Relaxed point defects in Ta3C (R-3m)

Each is one defect in a periodic cell, named by the atoms that it adds and removes. Nearby atoms may have rearranged, and its site needn't be the most stable one. Unless it was free, the lattice is the bulk crystal's, which may come from another functional.

B in place of one C atom (BC15Ta48), relaxed in r2SCAN:
64
Lattice="6.1413 -3.5457 -7.376 0 7.0913 -7.376 6.1413 3.5457 7.376" pbc="T T T"
Ta 6.146 1.773 -12.344
Ta 4.609 4.436 -12.344
Ta 7.683 4.436 -12.343
C 4.61 2.662 -11.073
Ta 6.145 3.548 -9.806
Ta 4.603 -0.877 -7.376
Ta 3.076 1.776 -7.375
Ta 6.144 1.776 -7.386
Ta 1.542 4.425 -7.376
Ta 4.61 4.433 -7.387
Ta 7.674 4.43 -7.386
Ta 3.07 0.001 -4.955
Ta 6.146 0.009 -4.96
Ta 9.222 0.001 -4.954
Ta 1.536 2.658 -4.954
Ta 4.595 2.653 -4.977
Ta 7.696 2.652 -4.977
Ta 10.756 2.657 -4.955
Ta 3.08 5.318 -4.96
Ta 6.145 5.339 -4.977
Ta 9.211 5.318 -4.961
Ta 4.612 7.986 -4.954
Ta 7.68 7.986 -4.955
C 3.075 -1.77 -3.687
C 6.145 -1.771 -3.696
C 1.54 0.889 -3.677
C 4.61 0.887 -3.686
C 7.682 0.887 -3.686
C 10.752 0.888 -3.677
C 0.005 3.548 -3.687
C 3.073 3.548 -3.686
B 6.146 3.548 -3.686
C 9.219 3.548 -3.687
C 1.539 6.207 -3.696
C 4.609 6.21 -3.686
C 7.682 6.21 -3.687
C 6.145 8.867 -3.677
Ta 4.612 -0.89 -2.419
Ta 7.68 -0.89 -2.419
Ta 3.081 1.779 -2.412
Ta 6.146 1.757 -2.394
Ta 9.212 1.778 -2.413
Ta 1.535 4.439 -2.419
Ta 4.595 4.444 -2.394
Ta 7.698 4.444 -2.395
Ta 10.757 4.439 -2.42
Ta 3.069 7.096 -2.419
Ta 6.146 7.088 -2.413
Ta 9.223 7.096 -2.42
Ta 0.003 0.002 0.001
Ta 3.082 0.001 0.002
Ta 6.143 0.001 0.002
Ta 9.205 0.001 0.001
Ta 1.542 2.668 0.002
Ta 4.61 2.661 0.014
Ta 7.677 2.664 0.013
Ta 3.072 5.32 0.002
Ta 6.145 5.317 0.013
Ta 4.603 7.971 0.001
Ta 6.146 3.548 2.432
C 3.074 1.775 3.69
Ta 4.609 2.661 4.97
Ta 7.683 2.661 4.969
Ta 6.146 5.323 4.969
